Relaxed point defects in Zn2V2O7 (C2/c)

Each is one defect in a periodic cell, named by the atoms that it adds and removes. Nearby atoms may have rearranged, and its site needn't be the most stable one. Unless it was free, the lattice is the bulk crystal's, which may come from another functional.

Si in place of one V atom (O56SiV15Zn16, charge -1), relaxed in r2SCAN:
88
Lattice="-3.7511 0 -9.3889 7.4703 -8.262 -0.0018 -7.4703 -8.262 0.0018" pbc="T T T"
Zn -1.474 -3.606 -9.306
Zn -1.424 -11.766 -9.19
Zn -5.146 -7.665 -9.197
Zn 2.3 -7.643 -9.208
O -3.331 -15.736 -8.396
O -7.109 -11.616 -8.44
O 0.424 -11.615 -8.405
O -6.349 -8.948 -8.369
O -3.336 -7.474 -8.361
O -2.566 -13.071 -8.325
O 1.184 -8.961 -8.322
O -2.642 -4.793 -8.301
O -2.136 -10.13 -8.112
O -5.869 -6.021 -8.089
O 1.592 -6.024 -8.133
O -2.149 -1.917 -8.085
V -6.378 -10.381 -7.502
V -2.62 -14.492 -7.441
V 1.129 -10.377 -7.441
V -2.62 -6.221 -7.436
O -4.704 -10.831 -7.112
O -8.422 -6.707 -7.036
O -0.944 -6.666 -7.04
O -4.687 -2.585 -7.002
V -3.044 -10.375 -6.662
V 0.734 -6.228 -6.65
V -6.763 -6.225 -6.631
V -3.016 -2.103 -6.608
O -3.502 -14.278 -5.984
O -7.23 -10.158 -6.01
O 0.207 -10.155 -5.997
O -3.479 -6.021 -5.948
O 0.658 -13.063 -5.756
O -3.093 -8.967 -5.76
O 4.392 -8.927 -5.755
O 0.733 -4.799 -5.778
O -2.355 -11.625 -5.702
O -6.035 -7.468 -5.693
O 1.437 -7.479 -5.708
O -2.286 -3.332 -5.645
Zn -0.523 -11.772 -4.898
Zn -4.197 -7.634 -4.881
Zn -0.423 -3.521 -4.887
Zn 3.259 -7.62 -4.803
Zn -7.012 -8.867 -4.527
Zn 0.462 -8.877 -4.507
Zn -3.35 -13.03 -4.423
Zn -3.188 -4.758 -4.446
O -1.456 -13.169 -3.715
O -4.459 -11.614 -3.686
O 2.293 -9.105 -3.749
O -5.194 -8.966 -3.677
O -8.175 -7.571 -3.677
O -1.336 -4.911 -3.686
O -0.661 -7.589 -3.61
O -4.375 -3.477 -3.597
O -0.277 -10.501 -3.397
O -3.938 -6.376 -3.362
O 3.411 -6.319 -3.359
O -0.223 -2.22 -3.401
V -0.73 -14.419 -2.785
V 3.02 -10.3 -2.751
V -4.479 -10.234 -2.755
V -0.621 -6.167 -2.726
O 0.945 -13.972 -2.368
O -2.813 -9.791 -2.327
O 4.691 -9.829 -2.345
O 1.032 -5.79 -2.306
V -1.152 -10.295 -1.921
V -4.862 -6.162 -1.922
Si 2.618 -6.224 -1.927
V -1.116 -2.017 -1.937
O -1.61 -14.644 -1.327
O -5.388 -10.472 -1.305
O 2.108 -10.525 -1.312
O -1.556 -6.354 -1.276
O -1.237 -11.731 -1.071
O 2.626 -7.595 -1.114
O 3.21 -4.965 -1.062
O -0.417 -9.08 -0.953
O -4.901 -7.575 -1.029
O -4.154 -4.919 -0.971
O -1.142 -3.434 -1.045
O -0.424 -0.76 -0.994
Zn -2.466 -13.053 -0.293
Zn -6.062 -8.873 -0.162
Zn 1.477 -8.789 -0.234
Zn -2.301 -4.745 -0.203

Si in place of one V atom (O56SiV15Zn16, charge +1), loosely relaxed in r2SCAN:
88
Lattice="-3.7511 0 -9.3889 7.4703 -8.262 -0.0018 -7.4703 -8.262 0.0018" pbc="T T T"
Zn -1.365 -11.804 -9.219
Zn 2.27 -7.674 -9.214
Zn -5.164 -7.64 -9.229
Zn -1.444 -3.473 -9.031
O -7.021 -11.613 -8.459
O -3.261 -7.512 -8.511
O -3.342 -15.734 -8.45
O -2.546 -13.074 -8.367
O 0.448 -11.644 -8.392
O 1.077 -8.946 -8.369
O -6.271 -8.952 -8.307
O -2.639 -4.789 -8.316
O -5.854 -6.074 -8.093
O 1.596 -6.046 -8.093
O -2.112 -1.835 -8.062
O -2.108 -10.249 -8.012
V -2.597 -14.505 -7.505
V 1.101 -10.354 -7.467
V -2.62 -6.242 -7.496
V -6.344 -10.379 -7.449
O -4.691 -2.492 -7.057
O -4.69 -10.844 -6.981
O -8.408 -6.714 -7.038
O -0.968 -6.657 -7.038
V -3.029 -10.385 -6.569
V -6.739 -6.285 -6.624
V 0.709 -6.231 -6.629
V -3.036 -2.052 -6.608
O -3.53 -14.285 -6.09
O -7.288 -10.186 -6.025
O 0.219 -10.173 -5.987
O -3.534 -6.05 -6.05
O 0.724 -13.115 -5.766
O -3.041 -8.916 -5.778
O 0.685 -4.801 -5.764
O 4.401 -8.908 -5.712
O 1.403 -7.492 -5.691
O -2.37 -3.33 -5.675
O -6.047 -7.54 -5.647
O -2.342 -11.576 -5.525
Zn -0.405 -11.805 -4.891
Zn -4.212 -7.683 -4.894
Zn 3.228 -7.617 -4.872
Zn -0.527 -3.556 -4.892
Zn -3.16 -13.088 -4.576
Zn -7.034 -8.924 -4.518
Zn 0.439 -8.871 -4.511
Zn -3.37 -4.744 -4.537
O -5.14 -9.347 -3.801
O -1.531 -4.937 -3.756
O -1.351 -13.204 -3.721
O 2.269 -9.006 -3.657
O -8.123 -7.627 -3.582
O -0.707 -7.581 -3.639
O -4.483 -3.431 -3.588
O 3.504 -6.302 -3.483
O -0.196 -10.528 -3.384
O -4.036 -6.398 -3.437
O -0.23 -2.275 -3.408
O -4.585 -12.185 -3.265
V -0.707 -6.123 -2.823
V -0.71 -14.454 -2.731
V -4.522 -10.495 -2.716
V 3.001 -10.25 -2.745
O 0.953 -5.544 -2.624
O -2.848 -10.084 -2.42
O 4.671 -9.788 -2.405
Si 2.573 -5.504 -2.439
O 0.944 -13.988 -2.273
V -1.138 -10.377 -1.959
V -1.143 -2.018 -1.962
V -4.857 -6.184 -1.93
O -1.643 -14.623 -1.292
O -1.51 -6.319 -1.304
O -5.359 -10.508 -1.25
O 2.173 -10.353 -1.202
O -1.077 -11.777 -1.054
O -4.858 -7.626 -1.079
O -1.199 -3.428 -1.079
O -0.519 -9.081 -1.019
O -4.123 -4.93 -1.006
O -0.427 -0.79 -0.997
O 2.756 -6.391 -0.949
O 3.229 -4.928 -0.937
Zn -2.265 -13.02 -0.162
Zn -6.079 -8.833 -0.177
Zn -2.286 -4.76 -0.186
Zn 1.241 -9.019 -0.094

Si in place of one V atom (O56SiV15Zn16, charge +3), loosely relaxed in r2SCAN:
88
Lattice="-3.7511 0 -9.3889 7.4703 -8.262 -0.0018 -7.4703 -8.262 0.0018" pbc="T T T"
Zn -1.379 -11.819 -9.217
Zn 2.268 -7.687 -9.215
Zn -5.165 -7.639 -9.224
Zn -1.442 -3.457 -9.005
O -7.016 -11.648 -8.487
O -3.245 -7.505 -8.529
O -3.347 -15.759 -8.431
O -2.564 -13.095 -8.36
O 0.445 -11.646 -8.394
O 1.062 -8.941 -8.364
O -6.245 -8.975 -8.289
O -2.601 -4.799 -8.322
O -5.855 -6.082 -8.094
O 1.617 -6.063 -8.081
O -2.097 -1.832 -8.061
O -2.121 -10.268 -8.021
V -2.602 -14.521 -7.496
V 1.094 -10.351 -7.465
V -2.616 -6.249 -7.492
V -6.341 -10.405 -7.447
O -4.699 -10.886 -6.976
O -8.416 -6.713 -7.03
O -0.963 -6.671 -7.033
O -4.693 -2.462 -7.045
V -3.039 -10.405 -6.577
V -6.744 -6.288 -6.622
V 0.706 -6.243 -6.62
V -3.033 -2.047 -6.603
O -3.552 -14.31 -6.071
O -3.545 -6.054 -6.057
O -7.29 -10.205 -6.026
O 0.201 -10.173 -5.987
O 0.72 -13.112 -5.776
O -3.068 -8.938 -5.789
O 0.681 -4.808 -5.764
O 4.442 -8.905 -5.706
O 1.408 -7.499 -5.671
O -2.372 -3.338 -5.68
O -6.065 -7.544 -5.633
O -2.332 -11.596 -5.532
Zn -0.389 -11.801 -4.882
Zn -4.216 -7.681 -4.895
Zn 3.239 -7.65 -4.859
Zn -0.529 -3.554 -4.89
Zn -3.142 -13.088 -4.61
Zn -3.381 -4.739 -4.551
Zn -7.056 -8.909 -4.523
Zn 0.438 -8.865 -4.511
O -5.153 -9.32 -3.776
O -1.532 -4.921 -3.758
O -1.354 -13.189 -3.726
O 2.281 -8.981 -3.653
O -8.155 -7.619 -3.56
O -0.692 -7.56 -3.627
O -4.494 -3.426 -3.601
O 3.527 -6.272 -3.492
O -0.188 -10.499 -3.391
O -4.019 -6.386 -3.44
O -0.233 -2.26 -3.413
O -4.574 -12.168 -3.288
V -0.718 -6.105 -2.812
V -0.711 -14.44 -2.723
V -4.517 -10.467 -2.713
V 2.994 -10.255 -2.744
O 0.948 -5.51 -2.596
Si 2.559 -5.435 -2.507
O -2.849 -10.059 -2.424
O 4.664 -9.807 -2.395
O 0.941 -13.986 -2.291
V -1.136 -10.35 -1.965
V -1.147 -2.018 -1.961
V -4.854 -6.185 -1.937
O -1.651 -14.594 -1.269
O -1.533 -6.312 -1.302
O -5.358 -10.535 -1.242
O 2.157 -10.372 -1.21
O -1.064 -11.753 -1.065
O -4.876 -7.632 -1.098
O -1.191 -3.429 -1.082
O -0.518 -9.053 -1.028
O 2.781 -6.405 -1.014
O -4.132 -4.936 -0.994
O -0.436 -0.773 -0.997
O 3.231 -5.008 -0.946
Zn -6.081 -8.841 -0.184
Zn -2.29 -4.75 -0.178
Zn -2.172 -13.002 -0.111
Zn 1.238 -9.034 -0.096

Si in place of one V atom (O56SiV15Zn16, atomic moments summing to 0.9 μB), loosely relaxed in r2SCAN:
88
Lattice="-3.7511 0 -9.3889 7.4703 -8.262 -0.0018 -7.4703 -8.262 0.0018" pbc="T T T"
Zn -1.41 -11.769 -9.189
Zn -5.146 -7.66 -9.197
Zn 2.324 -7.653 -9.201
Zn -1.473 -3.568 -9.242
O -3.314 -15.728 -8.395
O -7.1 -11.637 -8.438
O 0.433 -11.616 -8.4
O -6.327 -8.964 -8.371
O -3.301 -7.461 -8.405
O -2.565 -13.062 -8.316
O 1.175 -8.954 -8.33
O -2.646 -4.78 -8.299
O -2.122 -10.136 -8.103
O -5.857 -6.032 -8.094
O 1.606 -6.031 -8.122
O -2.142 -1.899 -8.078
V -6.368 -10.391 -7.499
V -2.61 -14.485 -7.44
V 1.132 -10.37 -7.443
V -2.62 -6.211 -7.44
O -4.695 -10.85 -7.108
O -8.417 -6.702 -7.041
O -0.942 -6.641 -7.049
O -4.683 -2.576 -7.009
V -3.041 -10.381 -6.657
V -6.754 -6.23 -6.632
V 0.739 -6.22 -6.642
V -3.016 -2.103 -6.606
O -3.496 -14.285 -5.971
O -7.222 -10.162 -6.014
O 0.22 -10.157 -5.988
O -3.494 -6.03 -5.963
O 0.672 -13.072 -5.754
O -3.105 -8.972 -5.764
O 0.75 -4.794 -5.768
O -2.34 -11.627 -5.695
O 4.395 -8.938 -5.737
O -6.041 -7.478 -5.69
O 1.43 -7.478 -5.698
O -2.288 -3.342 -5.654
Zn -0.498 -11.78 -4.895
Zn -4.206 -7.641 -4.878
Zn -0.426 -3.519 -4.896
Zn 3.264 -7.618 -4.841
Zn -3.315 -13.015 -4.464
Zn -7.017 -8.871 -4.522
Zn 0.463 -8.873 -4.506
Zn -3.224 -4.753 -4.464
O -1.457 -13.176 -3.712
O -5.191 -9.002 -3.682
O 2.296 -9.015 -3.676
O -8.187 -7.581 -3.664
O -1.366 -4.915 -3.701
O -4.412 -11.66 -3.627
O -0.678 -7.585 -3.617
O -4.395 -3.436 -3.628
O -0.257 -10.501 -3.394
O -3.958 -6.365 -3.377
O 3.401 -6.309 -3.365
O -0.221 -2.23 -3.403
V -0.738 -14.429 -2.776
V 3.035 -10.276 -2.757
V -4.462 -10.244 -2.746
V -0.66 -6.162 -2.742
O 0.933 -13.977 -2.361
O 4.695 -9.805 -2.352
O -2.8 -9.768 -2.34
O 1.011 -5.758 -2.326
Si 2.564 -6.149 -2.001
V -1.147 -10.284 -1.931
V -4.869 -6.157 -1.925
V -1.111 -2.017 -1.94
O -1.631 -14.647 -1.319
O -5.353 -10.489 -1.284
O 2.155 -10.472 -1.286
O -1.576 -6.356 -1.29
O -1.243 -11.717 -1.077
O 2.608 -7.53 -1.12
O -1.152 -3.436 -1.057
O -0.404 -9.062 -0.97
O -4.895 -7.575 -1.04
O 3.19 -5.047 -0.984
O -4.161 -4.905 -0.982
O -0.408 -0.766 -0.994
Zn -2.418 -13.048 -0.255
Zn -6.051 -8.867 -0.166
Zn 1.444 -8.82 -0.214
Zn -2.304 -4.746 -0.199

Si in place of one V atom (O56SiV15Zn16, charge +2, atomic moments summing to 0.8 μB), loosely relaxed in r2SCAN:
88
Lattice="-3.7511 0 -9.3889 7.4703 -8.262 -0.0018 -7.4703 -8.262 0.0018" pbc="T T T"
Zn -1.373 -11.819 -9.223
Zn 2.218 -7.69 -9.212
Zn -5.138 -7.635 -9.229
Zn -1.419 -3.388 -8.918
O -3.388 -15.739 -8.452
O -6.987 -11.667 -8.513
O -3.211 -7.484 -8.545
O -2.608 -13.075 -8.405
O 0.452 -11.637 -8.395
O 0.965 -8.914 -8.402
O -6.177 -9.003 -8.305
O -2.526 -4.801 -8.335
O -5.829 -6.082 -8.099
O -2.13 -10.256 -8.022
O 1.615 -6.038 -8.034
O -2.07 -1.756 -8.023
V -2.605 -14.512 -7.541
V -6.312 -10.429 -7.46
V 1.077 -10.318 -7.489
V -2.591 -6.242 -7.486
O -8.407 -6.719 -7.127
O -4.686 -2.361 -7.093
O -4.687 -10.97 -7
O -0.968 -6.688 -6.975
V -6.751 -6.301 -6.651
V -3.044 -10.423 -6.582
V 0.708 -6.24 -6.585
V -3.029 -2.005 -6.593
O -3.496 -14.314 -6.097
O -3.549 -6.036 -6.073
O -7.249 -10.21 -6.039
O 0.219 -10.173 -5.996
O 0.688 -13.148 -5.772
O -3.145 -8.952 -5.807
O -6.084 -7.564 -5.663
O 1.415 -7.522 -5.695
O 0.683 -4.828 -5.686
O -2.388 -3.336 -5.719
O 4.48 -8.906 -5.634
O -2.314 -11.581 -5.53
Zn -0.38 -11.802 -4.89
Zn -4.24 -7.654 -4.925
Zn 3.23 -7.653 -4.894
Zn -0.56 -3.545 -4.902
Zn -3.059 -13.14 -4.626
Zn -3.418 -4.727 -4.559
Zn -7.063 -8.914 -4.514
Zn 0.437 -8.869 -4.509
O -1.584 -4.918 -3.758
O -1.34 -13.179 -3.671
O -5.16 -9.253 -3.692
O -0.738 -7.552 -3.697
O 2.268 -8.988 -3.637
O -8.154 -7.609 -3.555
O -4.53 -3.424 -3.621
O -4.064 -6.386 -3.455
O 3.399 -6.265 -3.547
O -0.194 -10.502 -3.402
O -0.236 -2.265 -3.423
O -4.582 -12.081 -3.286
V 2.987 -10.259 -2.751
V -0.783 -6.123 -2.844
V -0.71 -14.446 -2.691
V -4.502 -10.395 -2.65
Si 2.463 -5.31 -2.697
O 0.898 -5.532 -2.602
O -2.826 -10.044 -2.366
O 4.664 -9.828 -2.399
O 0.941 -14.011 -2.227
V -1.093 -10.333 -1.957
V -1.147 -2.039 -1.964
V -4.849 -6.205 -1.925
O -1.573 -6.349 -1.33
O -1.658 -14.577 -1.243
O -5.347 -10.534 -1.193
O 2.165 -10.376 -1.209
O -0.465 -9.012 -1.072
O -4.84 -7.657 -1.082
O 3.074 -5.296 -1.078
O -1.175 -3.458 -1.092
O -0.96 -11.713 -1.026
O -4.127 -4.944 -1.003
O -0.457 -0.8 -0.992
O 2.865 -6.594 -0.681
Zn -6.116 -8.811 -0.179
Zn -2.293 -4.759 -0.186
Zn 1.279 -9.014 -0.11
Zn -1.951 -12.967 -0.003

Cu in place of one Zn atom (CuO56V16Zn15, charge +1, atomic moments summing to 1.9 μB), loosely relaxed in r2SCAN:
88
Lattice="-3.7511 0 -9.3889 7.4703 -8.262 -0.0018 -7.4703 -8.262 0.0018" pbc="T T T"
Zn -1.457 -11.787 -9.201
Zn 2.31 -7.663 -9.221
Zn -5.169 -7.645 -9.199
Zn -1.405 -3.521 -9.2
O -3.322 -15.769 -8.404
O -7.041 -11.618 -8.406
O 0.4 -11.588 -8.413
O -3.322 -7.485 -8.393
O -2.561 -13.119 -8.273
O -6.338 -8.936 -8.336
O 1.138 -8.918 -8.322
O -2.5 -4.846 -8.313
O -2.149 -10.182 -8.108
O -5.875 -6.024 -8.096
O 1.636 -6.019 -8.087
O -2.148 -1.907 -8.089
V -6.359 -10.353 -7.454
V 1.097 -10.349 -7.458
V -2.602 -14.558 -7.433
V -2.572 -6.266 -7.441
O -4.694 -10.793 -7.022
O -8.42 -6.775 -7.039
O -0.894 -6.748 -7.02
O -4.701 -2.558 -7.035
V -3.022 -10.357 -6.625
V -6.76 -6.256 -6.634
V 0.751 -6.239 -6.632
V -3.051 -2.089 -6.64
O -7.262 -10.151 -5.994
O 0.207 -10.139 -5.993
O -3.465 -6.023 -5.99
O -3.511 -14.374 -5.936
O 0.631 -13.093 -5.768
O -3.017 -8.93 -5.756
O 4.361 -8.885 -5.776
O 0.688 -4.817 -5.768
O -2.33 -11.62 -5.679
O -6.021 -7.48 -5.681
O 1.509 -7.491 -5.663
O -2.331 -3.296 -5.663
Zn -0.486 -11.783 -4.88
Zn -4.187 -7.651 -4.879
Cu 3.278 -7.64 -4.873
Zn -0.465 -3.509 -4.891
Zn -3.302 -12.988 -4.509
Zn -7.001 -8.867 -4.5
Zn 0.468 -8.882 -4.491
Zn -3.288 -4.732 -4.502
O -1.482 -13.171 -3.698
O -4.496 -11.729 -3.654
O -5.16 -9.044 -3.704
O 2.363 -8.974 -3.75
O -1.445 -4.895 -3.724
O -8.173 -7.574 -3.644
O -0.629 -7.544 -3.628
O -4.442 -3.422 -3.645
O 3.381 -6.361 -3.455
O -0.192 -10.501 -3.393
O -3.993 -6.347 -3.401
O -0.22 -2.24 -3.392
V -0.745 -14.416 -2.764
V -4.471 -10.311 -2.77
V 3.023 -10.268 -2.769
V -0.747 -6.129 -2.748
O 0.915 -13.939 -2.36
O -2.787 -9.9 -2.378
O 4.681 -9.846 -2.354
O 0.896 -5.622 -2.277
V -1.117 -10.31 -1.938
V -4.891 -6.139 -1.941
V 2.55 -6.133 -1.93
V -1.118 -2.047 -1.933
O -1.639 -14.639 -1.301
O -5.346 -10.499 -1.291
O 2.12 -10.466 -1.317
O -1.664 -6.367 -1.309
O -4.929 -7.558 -1.061
O 2.522 -7.553 -1.06
O -1.163 -3.469 -1.06
O -1.115 -11.725 -1.047
O -0.45 -9.042 -0.989
O -4.195 -4.888 -0.984
O 3.333 -4.91 -1.022
O -0.428 -0.796 -0.981
Zn -2.306 -12.997 -0.195
Zn -6.049 -8.886 -0.21
Zn 1.388 -8.872 -0.189
Zn -2.353 -4.735 -0.191

Cu in place of one Zn atom (CuO112V32Zn31, charge -1), relaxed in r2SCAN:
176
Lattice="-3.7511 8.262 -9.3889 -3.7511 -8.262 -9.3889 -14.9406 0 0.0036" pbc="T T T"
O -21.999 0.781 -17.805
O -14.53 0.783 -17.794
O -17.528 -0.682 -17.729
O -10.079 -0.681 -17.739
O -19.623 1.574 -16.415
O -12.177 1.588 -16.436
V -14.234 -2.104 -16.02
V -6.764 -2.111 -16.037
V -17.969 2.031 -16.013
V -10.49 2.04 -16.012
O -18.451 -1.898 -15.385
O -10.992 -1.884 -15.376
O -14.726 2.241 -15.381
O -7.256 2.237 -15.4
O -6.808 -0.699 -15.173
O -14.271 -0.684 -15.14
O -17.262 0.775 -15.069
O -9.815 0.794 -15.079
Zn -19.18 -3.518 -14.278
Zn -11.675 -3.5 -14.279
Zn -15.423 0.616 -14.28
Cu -7.909 0.583 -14.25
Zn -18.238 -0.62 -13.889
Zn -10.735 -0.589 -13.894
Zn -14.499 3.514 -13.891
Zn -7.059 3.485 -13.895
O -20.136 -4.923 -13.089
O -12.651 -4.903 -13.096
O -16.393 -0.781 -13.093
O -8.921 -0.795 -13.089
O -20.148 3.344 -13.093
O -12.673 3.356 -13.086
O -15.652 -3.451 -13.029
O -8.213 -3.466 -13.041
O -19.382 0.681 -13.02
O -11.935 0.675 -13.023
O -15.66 4.812 -13.035
O -8.191 4.818 -13.036
O -18.93 -2.244 -12.787
O -11.466 -2.227 -12.782
O -15.214 1.894 -12.783
O -7.753 1.902 -12.774
V -8.228 -2.041 -12.153
V -15.687 -2.03 -12.147
V -19.432 2.102 -12.145
V -11.964 2.098 -12.146
O -17.755 -5.709 -11.736
O -10.286 -5.699 -11.737
O -14.023 -1.568 -11.732
O -6.54 -1.587 -11.73
O -17.765 2.57 -11.729
O -10.315 2.558 -11.726
V -16.088 -6.16 -11.325
V -8.615 -6.156 -11.328
V -12.353 -2.024 -11.321
V -4.889 -2.038 -11.326
V -16.103 2.104 -11.319
V -8.628 2.102 -11.322
V -12.36 6.236 -11.321
V -4.89 6.231 -11.329
O -12.842 -6.367 -10.689
O -5.377 -6.383 -10.693
O -16.577 -2.238 -10.684
O -9.123 -2.24 -10.677
O -12.867 1.889 -10.681
O -5.379 1.898 -10.684
O -16.586 6.026 -10.701
O -9.121 6.029 -10.692
O -15.377 -4.91 -10.382
O -7.904 -4.916 -10.378
O -4.905 -3.461 -10.441
O -12.385 -3.449 -10.445
O -11.648 -0.778 -10.37
O -4.189 -0.78 -10.374
O -16.135 0.682 -10.438
O -8.627 0.674 -10.437
O -15.397 3.356 -10.375
O -7.921 3.37 -10.381
O -12.392 4.818 -10.439
O -4.92 4.811 -10.447
Zn -13.539 -4.741 -9.581
Zn -6.061 -4.748 -9.573
Zn -17.297 -0.616 -9.582
Zn -9.792 -0.606 -9.596
Zn -13.552 3.515 -9.587
Zn -6.097 3.527 -9.585
Zn -17.28 7.66 -9.578
Zn -9.805 7.657 -9.585
Zn -12.617 -7.642 -9.19
Zn -5.146 -7.65 -9.177
Zn -16.363 -3.523 -9.194
Zn -8.889 -3.515 -9.202
Zn -12.622 0.616 -9.196
Zn -5.168 0.608 -9.202
Zn -8.892 4.742 -9.202
Zn -16.37 4.754 -9.192
O -14.519 -3.347 -8.404
O -7.055 -3.348 -8.399
O -18.267 0.777 -8.395
O -10.786 0.779 -8.398
O -14.52 4.909 -8.404
O -7.065 4.909 -8.396
O -17.514 -4.802 -8.334
O -10.057 -4.799 -8.34
O -13.785 -0.676 -8.332
O -6.321 -0.679 -8.327
O -17.526 3.442 -8.341
O -10.058 3.451 -8.333
O -13.325 -6.022 -8.092
O -5.843 -6.027 -8.098
O -17.059 -1.891 -8.087
O -9.59 -1.883 -8.085
O -13.328 2.241 -8.085
O -5.859 2.24 -8.092
O -17.049 6.369 -8.115
O -9.599 6.368 -8.097
V -10.077 -6.223 -7.457
V -13.816 -2.099 -7.455
V -6.351 -2.102 -7.45
V -17.556 2.027 -7.454
V -10.081 2.03 -7.454
V -13.814 6.159 -7.459
V -6.351 6.166 -7.457
V -17.553 -6.23 -7.449
O -4.698 5.694 -7.07
O -12.15 -2.555 -7.041
O -4.683 -2.558 -7.042
O -15.887 1.567 -7.04
O -8.415 1.569 -7.041
O -12.148 5.695 -7.044
V -10.482 -2.097 -6.628
V -3.016 -2.106 -6.631
V -14.224 2.03 -6.626
V -6.749 2.03 -6.63
O -14.715 -1.898 -5.995
O -7.246 -1.888 -5.989
O -10.972 2.239 -5.99
O -3.506 2.233 -5.995
O -14.243 -4.808 -5.741
O -6.768 -4.799 -5.73
O -2.321 -3.356 -5.681
O -9.777 -3.345 -5.681
O -10.513 -0.676 -5.745
O -3.042 -0.686 -5.748
O -13.515 0.779 -5.683
O -6.041 0.781 -5.683
O -14.255 3.449 -5.744
O -6.783 3.448 -5.747
O -9.771 4.91 -5.685
O -2.305 4.893 -5.685
Zn -15.426 -3.531 -4.891
Zn -7.935 -3.526 -4.882
Zn -11.676 0.616 -4.888
Zn -4.2 0.608 -4.891
Zn -14.491 -0.621 -4.504
Zn -7.014 -0.611 -4.502
Zn -10.738 3.52 -4.5
Zn -3.285 3.529 -4.508
O -12.65 -0.78 -3.712
O -5.178 -0.779 -3.71
O -15.646 0.673 -3.644
O -8.173 0.685 -3.643
O -15.191 -2.246 -3.403
O -7.72 -2.234 -3.396
O -11.444 1.895 -3.4
O -3.976 1.89 -3.402
V -11.94 -2.029 -2.767
V -4.471 -2.029 -2.763
V -15.674 2.092 -2.758
V -8.198 2.106 -2.762
O -2.806 -1.569 -2.35
O -10.274 -1.567 -2.349
O -12.358 0.678 -1.063
O -4.898 0.683 -1.063
O -7.899 -0.776 -0.99
O -0.43 -0.783 -1
